Relaxed point defects in MgSe7Sb4 (P-3m1)

Each is one defect in a periodic cell, named by the atoms that it adds and removes. Nearby atoms may have rearranged, and its site needn't be the most stable one. Unless it was free, the lattice is the bulk crystal's, which may come from another functional.

One interstitial Mg atom (Mg8Sb28Se49, charge +2), relaxed in r2SCAN+rVV10:
85
Lattice="8.0275 6.952 0 10.0344 -3.476 0 2.0069 3.476 -22.5108" pbc="T T T"
Se 8.057 2.304 -21.062
Se 12.023 2.321 -21.115
Se 6.029 5.803 -21.113
Se 14.039 5.813 -21.061
Se 18.031 5.777 -21.059
Se 12.039 9.265 -21.103
Se 10.027 5.794 -21.035
Sb 4.002 4.636 -19.382
Sb 9.958 1.223 -19.159
Sb 14.013 8.032 -19.161
Sb 11.99 4.606 -19.128
Sb 8.028 4.694 -19.138
Sb 16.124 4.652 -19.148
Sb 10.076 8.089 -19.125
Se 12.095 0.056 -17.64
Se 14.046 3.445 -17.622
Se 5.961 3.528 -17.644
Se 9.998 3.514 -17.58
Se 12.045 6.941 -17.583
Se 8.054 6.991 -17.581
Se 16.051 6.981 -17.604
Mg 4.016 4.637 -16.089
Se 4.009 2.341 -14.608
Se 8.057 2.277 -14.639
Se 12.09 2.281 -14.584
Se 5.981 5.743 -14.584
Se 10.044 5.771 -14.619
Se 14.054 5.805 -14.644
Se 18.041 5.762 -14.645
Sb 10.025 1.103 -13.063
Sb 6.074 1.179 -13.079
Sb 12.077 4.691 -13.053
Sb 16.026 4.676 -13.069
Sb 9.985 8.106 -13.064
Sb 8.09 4.587 -13.048
Sb 14.06 1.167 -12.79
Se 8.029 0.006 -11.248
Se 12.025 -0.013 -11.153
Se 6.054 3.474 -11.152
Se 10.033 3.479 -11.202
Se 14.054 3.5 -11.164
Se 8.037 6.958 -11.199
Se 12.043 6.958 -11.188
Sb 10.029 5.796 -9.35
Sb 10.027 -1.173 -9.268
Sb 4.006 2.324 -9.27
Sb 8.043 2.328 -9.263
Sb 12.04 2.326 -9.26
Sb 6.028 5.801 -9.257
Sb 14.027 5.809 -9.249
Se 1.998 1.178 -7.76
Se 6.021 1.183 -7.731
Se 10.044 1.182 -7.733
Se 14.05 1.197 -7.729
Se 8.038 4.65 -7.75
Se 12.047 4.669 -7.747
Se 16.06 4.66 -7.723
Se 4.015 -0.029 -5.007
Se 8.031 -0.027 -5.016
Se 12.048 -0.032 -5.011
Se 6.023 3.444 -5.019
Se 10.037 3.447 -5.02
Se 14.055 3.449 -5.009
Se 8.033 6.922 -5.011
Sb 6.034 -1.169 -3.489
Sb 10.041 -1.175 -3.496
Sb 4.024 2.313 -3.492
Sb 8.04 2.309 -3.506
Sb 12.053 2.306 -3.494
Sb 16.065 2.306 -3.492
Sb 10.053 5.779 -3.495
Se 8.03 -2.332 -1.542
Se 2.009 1.151 -1.538
Se 6.03 1.158 -1.527
Se 10.031 1.158 -1.53
Se 14.042 1.158 -1.54
Se 8.034 4.623 -1.522
Se 12.053 4.635 -1.534
Mg 4.026 -0.002 -0.107
Mg 8.011 -0.005 -0.106
Mg 12.035 0.004 -0.106
Mg 6.031 3.495 -0.104
Mg 10.053 3.451 -0.109
Mg 14.049 3.468 -0.072
Mg 8.018 6.94 -0.105

One interstitial Sb atom (Mg7Sb29Se49, charge +3), relaxed in r2SCAN+rVV10:
85
Lattice="8.0275 6.952 0 10.0344 -3.476 0 2.0069 3.476 -22.5108" pbc="T T T"
Se 12.052 2.307 -21.158
Se 5.997 5.798 -21.151
Se 12.042 9.29 -21.151
Se 8.061 2.312 -21.1
Se 10.017 5.79 -21.066
Se 14.025 5.838 -21.113
Se 18.016 5.759 -21.104
Sb 3.989 4.647 -19.503
Sb 9.91 1.228 -19.221
Sb 11.96 4.638 -19.164
Sb 8.036 4.701 -19.186
Sb 16.131 4.681 -19.212
Sb 14.008 8.005 -19.235
Sb 10.044 8.086 -19.181
Se 12.034 0.026 -17.74
Se 6.015 3.491 -17.722
Se 14.044 3.491 -17.705
Se 12.036 6.942 -17.65
Se 16.041 6.984 -17.672
Se 9.987 3.513 -17.637
Se 8.034 7.002 -17.647
Sb 4.019 4.624 -16.075
Se 8.071 2.265 -14.579
Se 18.056 5.749 -14.59
Se 10.046 5.758 -14.557
Se 14.064 5.797 -14.592
Se 4.029 2.292 -14.532
Se 12.035 2.339 -14.494
Se 6.037 5.748 -14.503
Sb 6.101 1.131 -13.032
Sb 10.018 1.101 -13.018
Sb 8.131 4.567 -12.983
Sb 12.068 4.71 -12.995
Sb 16.042 4.686 -13.029
Sb 9.96 8.075 -13
Sb 14.078 1.157 -12.631
Se 8.036 -0.012 -11.226
Se 10.036 3.468 -11.169
Se 8.056 6.961 -11.156
Se 12.046 -0.021 -11.091
Se 6.043 3.464 -11.091
Se 14.066 3.489 -11.099
Se 12.057 6.961 -11.12
Sb 10.042 5.786 -9.332
Sb 10.027 -1.192 -9.196
Sb 4.015 2.297 -9.229
Sb 8.058 2.313 -9.172
Sb 12.053 2.315 -9.2
Sb 6.036 5.789 -9.195
Sb 14.034 5.814 -9.186
Se 1.985 1.163 -7.713
Se 6.037 1.188 -7.657
Se 10.057 1.171 -7.655
Se 14.056 1.212 -7.677
Se 8.061 4.622 -7.69
Se 16.06 4.643 -7.654
Se 12.062 4.669 -7.699
Se 4.008 -0.021 -5.036
Se 8.031 -0.016 -5.034
Se 12.052 -0.021 -5.039
Se 6.017 3.457 -5.042
Se 10.041 3.456 -5.039
Se 14.054 3.463 -5.024
Se 8.026 6.93 -5.035
Sb 6.026 -1.158 -3.512
Sb 10.045 -1.171 -3.522
Sb 4.014 2.324 -3.518
Sb 8.035 2.321 -3.53
Sb 12.053 2.315 -3.513
Sb 16.066 2.316 -3.513
Sb 10.05 5.794 -3.522
Se 8.024 -2.325 -1.561
Se 2.006 1.159 -1.581
Se 10.021 1.166 -1.555
Se 14.032 1.166 -1.565
Se 12.054 4.643 -1.564
Se 6.031 1.17 -1.541
Se 8.029 4.625 -1.54
Mg 4.017 0.01 -0.167
Mg 8.009 -0.004 -0.155
Mg 12.025 0.01 -0.167
Mg 6.017 3.503 -0.159
Mg 10.051 3.465 -0.162
Mg 8.021 6.947 -0.166
Mg 14.041 3.476 -0.117

One interstitial Sb atom (Mg7Sb29Se49, charge +2, atomic moments summing to 0.5 μB), relaxed in r2SCAN+rVV10:
85
Lattice="8.0275 6.952 0 10.0344 -3.476 0 2.0069 3.476 -22.5108" pbc="T T T"
Se 12.049 2.291 -21.152
Se 12.023 9.292 -21.151
Se 8.029 2.317 -21.126
Se 5.971 5.782 -21.146
Se 9.984 5.778 -21.119
Se 14.025 5.795 -21.135
Se 18.006 5.758 -21.116
Sb 3.974 4.64 -19.505
Sb 9.927 1.202 -19.228
Sb 8.046 4.67 -19.203
Sb 11.977 4.667 -19.169
Sb 16.09 4.675 -19.216
Sb 14.013 8.043 -19.213
Sb 9.993 8.079 -19.198
Se 11.977 -0.003 -17.766
Se 6.03 3.451 -17.745
Se 9.996 3.501 -17.655
Se 14.007 3.522 -17.727
Se 8.011 6.984 -17.659
Se 12.018 6.962 -17.655
Se 16.034 6.981 -17.677
Sb 3.987 4.599 -16.046
Se 4.044 2.313 -14.565
Se 8.066 2.277 -14.591
Se 10.053 5.775 -14.565
Se 14.098 5.766 -14.606
Se 18.07 5.759 -14.569
Se 12.056 2.332 -14.508
Se 6.045 5.736 -14.52
Sb 6.113 1.134 -13.071
Sb 10.017 1.122 -12.989
Sb 8.127 4.59 -13.007
Sb 12.072 4.718 -13.008
Sb 16.068 4.675 -13.042
Sb 9.964 8.073 -12.971
Sb 14.096 1.163 -12.609
Se 8.045 0.01 -11.204
Se 8.082 6.976 -11.172
Se 12.042 -0.002 -11.095
Se 6.057 3.459 -11.112
Se 10.069 3.465 -11.127
Se 14.072 3.49 -11.1
Se 12.068 6.962 -11.1
Sb 10.063 5.809 -9.305
Sb 10.028 -1.171 -9.205
Sb 4.036 2.28 -9.224
Sb 8.088 2.323 -9.197
Sb 12.049 2.349 -9.216
Sb 6.045 5.768 -9.168
Sb 14.058 5.822 -9.182
Se 1.994 1.187 -7.702
Se 6.038 1.19 -7.668
Se 10.049 1.186 -7.666
Se 14.095 1.203 -7.682
Se 8.073 4.631 -7.674
Se 16.068 4.636 -7.658
Se 12.073 4.689 -7.696
Se 4.009 -0.023 -5.027
Se 8.026 -0.019 -5.027
Se 12.046 -0.016 -5.034
Se 6.023 3.457 -5.03
Se 10.045 3.458 -5.03
Se 14.05 3.457 -5.017
Se 8.03 6.93 -5.029
Sb 6.021 -1.16 -3.507
Sb 10.043 -1.17 -3.511
Sb 4.017 2.323 -3.505
Sb 8.033 2.318 -3.52
Sb 12.049 2.31 -3.507
Sb 16.068 2.313 -3.504
Sb 10.047 5.796 -3.508
Se 2.004 1.165 -1.572
Se 6.012 1.171 -1.554
Se 10.013 1.15 -1.551
Se 14.045 1.16 -1.558
Se 12.039 4.637 -1.553
Se 8.021 -2.322 -1.547
Se 8.032 4.629 -1.539
Mg 4.012 -0.001 -0.153
Mg 12.025 0.02 -0.151
Mg 8.014 6.947 -0.155
Mg 7.992 0.002 -0.144
Mg 10.041 3.448 -0.144
Mg 6.021 3.49 -0.146
Mg 14.028 3.475 -0.111

Se in place of one Mg atom (Mg6Sb28Se50, charge -2), loosely relaxed in r2SCAN+rVV10:
84
Lattice="8.0275 6.952 0 10.0344 -3.476 0 2.0069 3.476 -22.5108" pbc="T T T"
Se 17.369 5.537 -21.269
Se 9.553 9.824 -21.211
Se 8.112 2.343 -21.085
Se 5.996 5.74 -21.06
Se 10.008 5.874 -21.058
Se 14.013 5.806 -20.97
Se 12.072 2.619 -20.887
Se 12.379 9.122 -20.812
Sb 10.229 1.147 -19.169
Sb 8.07 4.654 -19.099
Sb 12.065 4.653 -19.128
Sb 10.268 8.186 -19.085
Sb 4.095 4.688 -19.021
Sb 14.154 8.101 -18.981
Sb 16.078 4.615 -18.912
Se 10.033 3.454 -17.595
Se 12.146 0.065 -17.493
Se 13.946 3.463 -17.452
Se 6.067 3.583 -17.512
Se 8.125 6.935 -17.549
Se 16.332 6.861 -17.484
Se 12.268 7.107 -17.406
Se 4.025 2.308 -14.687
Se 8.036 2.291 -14.706
Se 12.03 2.293 -14.689
Se 18.094 5.749 -14.682
Se 6.024 5.783 -14.697
Se 10.055 5.764 -14.71
Se 14.083 5.774 -14.699
Sb 8.044 4.634 -13.156
Sb 6.041 1.155 -13.139
Sb 10.046 1.156 -13.139
Sb 14.058 1.159 -13.142
Sb 12.056 4.64 -13.149
Sb 16.069 4.63 -13.139
Sb 10.053 8.113 -13.138
Se 12.05 0.001 -11.259
Se 6.029 3.481 -11.26
Se 10.045 3.481 -11.266
Se 12.064 6.95 -11.251
Se 8.032 0.005 -11.25
Se 14.055 3.478 -11.247
Se 8.042 6.947 -11.249
Sb 10.035 -1.158 -9.368
Sb 4.019 2.316 -9.37
Sb 8.028 2.318 -9.367
Sb 12.048 2.324 -9.359
Sb 6.028 5.799 -9.374
Sb 10.033 5.798 -9.37
Sb 14.049 5.795 -9.381
Se 2.005 1.191 -7.822
Se 6.03 1.184 -7.809
Se 10.034 1.187 -7.811
Se 14.056 1.177 -7.814
Se 8.043 4.67 -7.823
Se 12.053 4.659 -7.815
Se 16.064 4.654 -7.827
Se 8.011 -0.121 -5.023
Se 3.884 0.012 -5.041
Se 11.964 -0.013 -5.001
Se 14.042 3.414 -5.01
Se 6.075 3.5 -5.008
Se 9.988 3.508 -5.027
Se 7.982 6.957 -5.014
Sb 6.11 -1.198 -3.454
Sb 9.957 -1.154 -3.467
Sb 12.01 2.302 -3.505
Sb 16.054 2.272 -3.483
Sb 10.025 5.839 -3.528
Sb 3.878 2.252 -3.392
Sb 7.996 2.452 -3.404
Se 7.91 -2.242 -1.604
Se 6.006 1.144 -1.556
Se 2.089 1.201 -1.551
Se 13.933 1.155 -1.643
Se 7.964 4.514 -1.585
Se 10.048 1.163 -1.478
Se 11.936 4.668 -1.513
Mg 13.897 3.646 -0.16
Mg 5.969 3.381 -0.113
Mg 4.055 0.017 -0.022
Mg 8.043 0.032 -0.021
Mg 12.059 0.014 -0.018
Mg 10.024 3.478 -0.001

Se in place of one Mg atom (Mg6Sb28Se50, charge -4), relaxed in r2SCAN+rVV10:
84
Lattice="8.0275 6.952 0 10.0344 -3.476 0 2.0069 3.476 -22.5108" pbc="T T T"
Mg 6.097 3.483 -22.506
Mg 14.09 3.573 -22.427
Mg 12.114 6.903 -22.425
Mg 15.957 6.955 -22.447
Se 12.013 -0.013 -21.379
Se 8.159 2.303 -21.144
Se 5.944 5.727 -21.117
Se 9.979 5.917 -21.14
Se 14.033 5.802 -20.873
Se 12.011 2.907 -20.836
Se 12.609 9.028 -20.784
Se 17.512 5.456 -20.748
Sb 10.105 8.403 -19.51
Sb 10.184 1.008 -19.421
Sb 3.864 4.672 -19.203
Sb 8.014 4.663 -19.019
Sb 11.95 4.756 -18.898
Sb 16.033 4.537 -18.764
Sb 14.156 8.105 -18.826
Se 12.051 0.012 -17.621
Se 9.9 3.425 -17.607
Se 8.174 6.916 -17.583
Se 5.947 3.645 -17.549
Se 13.603 3.33 -17.384
Se 16.417 6.717 -17.397
Se 12.131 7.297 -17.421
Se 11.995 2.244 -14.752
Se 4.009 2.291 -14.769
Se 8.022 2.266 -14.76
Se 10.051 5.745 -14.76
Se 6.001 5.775 -14.763
Se 14.06 5.758 -14.782
Se 18.103 5.714 -14.742
Sb 6.035 1.141 -13.211
Sb 10.052 1.132 -13.173
Sb 14.034 1.128 -13.206
Sb 8.031 4.615 -13.2
Sb 12.047 4.626 -13.21
Sb 16.056 4.608 -13.211
Sb 10.045 8.102 -13.191
Se 8.002 -0.015 -11.266
Se 12.038 -0.017 -11.293
Se 6.018 3.462 -11.297
Se 10.028 3.455 -11.303
Se 14.041 3.457 -11.269
Se 8.026 6.925 -11.289
Se 12.057 6.914 -11.268
Sb 14.048 5.769 -9.451
Sb 10.019 -1.176 -9.389
Sb 4.018 2.292 -9.407
Sb 8.019 2.296 -9.402
Sb 12.05 2.305 -9.391
Sb 6.031 5.781 -9.417
Sb 10.031 5.777 -9.403
Se 8.029 4.65 -7.85
Se 1.998 1.174 -7.847
Se 6.006 1.166 -7.842
Se 10.017 1.166 -7.832
Se 14.042 1.151 -7.842
Se 12.034 4.638 -7.846
Se 16.068 4.631 -7.849
Se 8.039 -0.132 -4.977
Se 11.98 -0.005 -4.966
Se 3.888 0.055 -4.985
Se 14.078 3.419 -4.974
Se 6.139 3.519 -4.986
Se 10.065 3.496 -4.963
Se 8.024 6.936 -4.953
Sb 6.161 -1.217 -3.365
Sb 9.993 -1.154 -3.439
Sb 3.905 2.245 -3.378
Sb 12.039 2.339 -3.45
Sb 16.09 2.273 -3.433
Sb 8.023 2.467 -3.354
Sb 10.057 5.855 -3.424
Se 7.938 -2.256 -1.565
Se 2.126 1.199 -1.557
Se 6.024 1.168 -1.569
Se 10.09 1.16 -1.486
Se 14.046 1.215 -1.479
Se 8.001 4.548 -1.542
Se 12.003 4.624 -1.483
Mg 8.019 0.082 -0.016
Mg 5.94 3.442 -0.003

Se in place of one Sb atom (Mg7Sb27Se50, charge +1), relaxed in r2SCAN+rVV10:
84
Lattice="8.0275 6.952 0 10.0344 -3.476 0 2.0069 3.476 -22.5108" pbc="T T T"
Se 8.023 2.321 -21.029
Se 12.036 2.32 -21.032
Se 6.016 5.794 -21.029
Se 10.03 5.792 -21.029
Se 14.045 5.795 -21.04
Se 18.056 5.794 -21.032
Se 12.039 9.27 -21.035
Sb 10.021 1.167 -19.076
Sb 4.005 4.641 -19.075
Sb 8.016 4.641 -19.077
Sb 12.031 4.64 -19.077
Sb 16.046 4.644 -19.083
Sb 10.026 8.118 -19.076
Sb 14.036 8.121 -19.084
Se 12.031 0.023 -17.538
Se 6.015 3.499 -17.542
Se 10.032 3.509 -17.539
Se 14.051 3.498 -17.54
Se 8.023 6.982 -17.546
Se 12.04 6.976 -17.542
Se 16.048 6.981 -17.545
Se 3.992 2.287 -14.678
Se 8.037 2.3 -14.682
Se 12.043 2.292 -14.698
Se 6.063 5.74 -14.666
Se 10.036 5.807 -14.678
Se 14.056 5.758 -14.684
Se 18.018 5.758 -14.662
Sb 12.05 4.631 -13.15
Sb 6.028 1.149 -13.119
Sb 14.053 1.15 -13.141
Sb 10.032 1.163 -13.136
Sb 8.032 4.624 -13.125
Sb 16.056 4.643 -13.112
Sb 10.052 8.111 -13.115
Se 8.022 -0.013 -11.254
Se 12.034 6.961 -11.254
Se 12.048 0.035 -11.217
Se 10.077 3.439 -11.193
Se 13.986 3.443 -11.196
Se 6.032 3.476 -11.249
Se 8.028 6.947 -11.225
Sb 10.065 -1.159 -9.37
Sb 3.987 2.3 -9.368
Sb 8.017 2.341 -9.373
Se 12.034 2.299 -9.443
Sb 5.997 5.822 -9.382
Sb 10.026 5.758 -9.354
Sb 14.055 5.779 -9.363
Se 10.194 1.27 -7.906
Se 13.887 1.278 -7.906
Se 12.045 4.501 -7.868
Se 2.012 1.163 -7.799
Se 6.011 1.177 -7.802
Se 8.007 4.652 -7.813
Se 16.064 4.68 -7.818
Se 4.013 -0.061 -5.003
Se 8.059 -0.007 -5.001
Se 12.044 -0.029 -4.973
Se 10.033 3.449 -4.968
Se 14.054 3.445 -4.968
Se 5.991 3.464 -4.998
Se 8.029 6.924 -4.971
Sb 6.031 -1.168 -3.455
Sb 4.022 2.306 -3.454
Sb 8.034 2.311 -3.45
Sb 10.047 -1.167 -3.442
Sb 12.052 2.309 -3.436
Sb 16.062 2.309 -3.435
Sb 10.039 5.782 -3.442
Se 8.026 -2.321 -1.493
Se 14.047 1.14 -1.5
Se 2.005 1.156 -1.492
Se 6.019 1.152 -1.495
Se 10.025 1.165 -1.499
Se 8.031 4.633 -1.489
Se 12.058 4.635 -1.501
Mg 4.013 0.002 -0.005
Mg 8.022 -0.001 -0.005
Mg 12.037 -0.004 -0.004
Mg 6.022 3.47 -0.004
Mg 10.033 3.479 -0.005
Mg 14.05 3.474 -0.005
Mg 18.06 3.477 -0.005

Mg in place of one Se atom (Mg8Sb28Se48, charge +2), relaxed in r2SCAN+rVV10:
84
Lattice="8.0275 6.952 0 10.0344 -3.476 0 2.0069 3.476 -22.5108" pbc="T T T"
Mg 6.016 3.471 -22.504
Mg 12.029 6.997 -22.505
Mg 16.005 6.961 -22.506
Se 8.015 2.33 -20.968
Se 12.02 2.335 -20.967
Se 14.014 5.808 -20.978
Se 12.007 9.297 -20.967
Se 6.069 5.754 -20.932
Se 17.926 5.772 -20.914
Se 10.025 5.942 -20.913
Sb 7.791 4.712 -19.11
Sb 16.169 4.79 -19.092
Sb 10.058 7.959 -19.093
Sb 14.018 8.137 -19.086
Sb 10.034 1.257 -18.955
Sb 12.053 4.608 -18.987
Sb 3.896 4.666 -18.94
Se 5.971 3.523 -17.513
Se 7.998 6.989 -17.544
Se 12.028 6.966 -17.519
Se 16.055 7.014 -17.519
Se 10.07 3.497 -17.402
Se 13.923 3.475 -17.367
Se 12.015 0.195 -17.305
Mg 11.966 2.472 -15.825
Se 14.057 5.758 -14.764
Se 8.049 2.238 -14.699
Se 4.048 2.302 -14.704
Se 6.014 5.73 -14.719
Se 18.063 5.725 -14.715
Se 10.075 5.768 -14.719
Sb 12.043 4.482 -13.311
Sb 6.024 1.101 -13.196
Sb 10.051 1.12 -13.175
Sb 8.101 4.6 -13.154
Sb 16.065 4.597 -13.217
Sb 14.152 1.11 -13.138
Sb 10.047 8.094 -13.144
Se 8.098 0.034 -11.375
Se 10.027 3.416 -11.378
Se 5.966 3.504 -11.393
Se 12.057 -0.004 -11.25
Se 14.055 3.459 -11.311
Se 8.045 6.939 -11.303
Se 12.048 6.957 -11.255
Sb 4.004 2.227 -9.471
Sb 10.063 -1.175 -9.426
Sb 12.103 2.298 -9.408
Sb 5.981 5.825 -9.379
Sb 10.055 5.78 -9.422
Sb 14.087 5.783 -9.433
Sb 8.061 2.342 -9.326
Se 2.012 1.123 -7.882
Se 6.023 1.144 -7.874
Se 10.057 1.206 -7.858
Se 12.093 4.692 -7.875
Se 14.044 1.218 -7.846
Se 8.027 4.67 -7.839
Se 16.05 4.671 -7.848
Se 4.008 -0.03 -4.93
Se 8.021 -0.008 -4.933
Se 12.029 -0.03 -4.936
Se 6.005 3.46 -4.944
Se 10.026 3.474 -4.941
Se 14.014 3.462 -4.928
Se 8.001 6.943 -4.932
Sb 6.006 -1.162 -3.413
Sb 10.025 -1.153 -3.41
Sb 4.01 2.33 -3.411
Sb 8.011 2.315 -3.414
Sb 12.028 2.329 -3.423
Sb 16.054 2.316 -3.407
Sb 10.031 5.796 -3.419
Se 12.025 4.651 -1.461
Se 8.018 -2.351 -1.409
Se 14.011 1.147 -1.428
Se 2.023 1.197 -1.417
Se 6.036 1.175 -1.415
Se 9.969 1.186 -1.407
Se 7.991 4.679 -1.418
Mg 10.073 -3.427 -0.006
Mg 8.007 -0.053 -0.006
Mg 11.968 0.044 -0.002
Mg 5.994 3.496 -0.004

Mg in place of one Se atom (Mg8Sb28Se48, charge -2), relaxed in r2SCAN+rVV10:
84
Lattice="8.0275 6.952 0 10.0344 -3.476 0 2.0069 3.476 -22.5108" pbc="T T T"
Mg 6.03 3.445 -22.507
Mg 2.027 3.485 -22.499
Mg 10.035 3.454 -22.491
Mg 12.037 6.949 -22.507
Se 8.018 2.307 -20.998
Se 12.04 2.306 -20.99
Se 6.098 5.732 -20.973
Se 17.969 5.745 -20.964
Se 10.03 5.816 -20.998
Se 14.061 5.785 -21.019
Se 12.032 9.238 -21.008
Sb 7.88 4.681 -19.111
Sb 16.136 4.733 -19.074
Sb 10.07 8.025 -19.054
Sb 14.034 8.113 -19.077
Sb 12.041 4.585 -18.963
Sb 10.071 1.212 -18.941
Sb 3.927 4.643 -18.922
Se 6 3.5 -17.514
Se 8.024 6.972 -17.549
Se 12.03 6.964 -17.505
Se 16.066 6.971 -17.511
Se 10.119 3.454 -17.377
Se 13.943 3.454 -17.372
Se 12.036 0.112 -17.338
Mg 12.016 2.408 -15.545
Se 4.072 2.256 -14.741
Se 7.923 2.279 -14.75
Se 17.996 5.701 -14.693
Se 6.123 5.761 -14.738
Se 14.032 5.829 -14.704
Se 10.043 5.853 -14.676
Sb 10.117 1.25 -13.713
Sb 13.961 1.253 -13.744
Sb 12.016 4.54 -13.421
Sb 6.01 1.173 -13.064
Sb 8.029 4.656 -12.998
Sb 16.015 4.679 -13.028
Sb 10.04 8.136 -13.018
Se 8.033 6.962 -11.329
Se 8.001 -0.02 -11.242
Se 12.006 0.036 -11.161
Se 6.053 3.521 -11.233
Se 10.043 3.504 -11.194
Se 14.039 3.489 -11.173
Se 11.985 7.014 -11.203
Sb 10.102 -1.054 -9.364
Sb 3.934 2.299 -9.437
Sb 12.017 2.345 -9.387
Sb 7.916 2.392 -9.39
Sb 10.059 5.698 -9.403
Sb 14.097 5.792 -9.442
Sb 5.926 5.838 -9.334
Se 6.03 1.214 -7.821
Se 10.053 1.162 -7.81
Se 14.044 1.244 -7.809
Se 2.016 1.262 -7.809
Se 8.015 4.66 -7.795
Se 11.991 4.677 -7.816
Se 16.006 4.684 -7.8
Se 4.019 -0.044 -4.98
Se 8.035 -0.027 -4.983
Se 12.046 -0.039 -4.971
Se 6.017 3.439 -4.976
Se 10.04 3.441 -4.978
Se 14.035 3.436 -4.976
Se 8.019 6.919 -4.99
Sb 10.041 -1.168 -3.455
Sb 10.048 5.776 -3.466
Sb 6.024 -1.178 -3.448
Sb 4.024 2.311 -3.427
Sb 8.029 2.299 -3.447
Sb 12.052 2.299 -3.449
Sb 16.067 2.298 -3.447
Se 6.033 1.142 -1.457
Se 12.039 4.631 -1.475
Se 8.03 -2.343 -1.422
Se 14.042 1.124 -1.443
Se 2.027 1.164 -1.419
Se 10.015 1.156 -1.443
Se 8.013 4.649 -1.442
Mg 12.006 0.008 0.002
Mg 6.031 3.46 0.001
Mg 14.028 3.466 0.001

Mg in place of one Se atom (Mg8Sb28Se48, charge -1, atomic moments summing to 0.5 μB), relaxed in r2SCAN+rVV10:
84
Lattice="8.0275 6.952 0 10.0344 -3.476 0 2.0069 3.476 -22.5108" pbc="T T T"
Mg 6.026 3.447 -22.501
Mg 10.03 3.439 -22.489
Mg 2.039 3.492 -22.503
Mg 14.01 3.484 -22.498
Mg 8.027 6.938 -22.504
Mg 16.02 6.939 -22.502
Mg 12.04 6.956 -22.499
Se 8.01 2.312 -20.987
Se 12.029 2.305 -20.977
Se 6.092 5.737 -20.963
Se 14.049 5.785 -21.004
Se 10.033 5.857 -20.966
Se 12.021 9.252 -20.99
Se 17.94 5.743 -20.933
Sb 7.861 4.671 -19.095
Sb 16.156 4.738 -19.077
Sb 10.077 7.97 -19.072
Sb 14.035 8.101 -19.072
Sb 10.063 1.228 -18.932
Sb 3.926 4.645 -18.933
Sb 12.045 4.571 -18.935
Se 5.993 3.502 -17.51
Se 8.022 6.966 -17.543
Se 12.029 6.953 -17.491
Se 16.062 6.975 -17.507
Se 12.036 0.097 -17.376
Se 10.108 3.456 -17.364
Se 13.913 3.431 -17.34
Mg 12.029 2.358 -15.541
Se 7.91 2.292 -14.77
Se 18.011 5.72 -14.755
Se 4.049 2.317 -14.715
Se 6.11 5.774 -14.717
Se 10.039 5.844 -14.688
Se 14.037 5.836 -14.709
Sb 10.09 1.227 -13.73
Sb 14.003 1.301 -13.533
Sb 12.08 4.556 -13.395
Sb 6.019 1.198 -13.089
Sb 16.042 4.665 -13.07
Sb 10.059 8.164 -13.066
Sb 8.077 4.682 -13.028
Se 14.017 3.46 -11.318
Se 8.03 6.972 -11.342
Se 7.973 -0.012 -11.248
Se 12.036 0.03 -11.22
Se 6.065 3.511 -11.239
Se 10.044 3.501 -11.21
Se 11.981 7.003 -11.228
Sb 3.928 2.321 -9.486
Sb 10.101 -1.072 -9.361
Sb 7.949 2.382 -9.427
Sb 12.027 2.355 -9.406
Sb 10.065 5.722 -9.423
Sb 14.122 5.838 -9.446
Sb 5.957 5.825 -9.343
Se 6.021 1.153 -7.873
Se 10.079 1.173 -7.833
Se 2.008 1.251 -7.838
Se 14.05 1.253 -7.829
Se 7.963 4.662 -7.831
Se 11.964 4.655 -7.841
Se 16.047 4.7 -7.825
Se 4.018 -0.052 -4.96
Se 8.036 -0.03 -4.959
Se 12.042 -0.045 -4.951
Se 6.012 3.431 -4.954
Se 10.03 3.437 -4.959
Se 14.03 3.438 -4.958
Se 8.017 6.917 -4.965
Sb 10.046 5.774 -3.45
Sb 6.023 -1.181 -3.433
Sb 10.041 -1.173 -3.431
Sb 4.019 2.307 -3.416
Sb 8.024 2.291 -3.429
Sb 12.048 2.298 -3.44
Sb 16.068 2.297 -3.428
Se 12.033 4.629 -1.466
Se 8.025 -2.359 -1.406
Se 6.036 1.142 -1.435
Se 14.036 1.124 -1.437
Se 2.026 1.165 -1.412
Se 10.004 1.154 -1.421
Se 8.003 4.651 -1.426
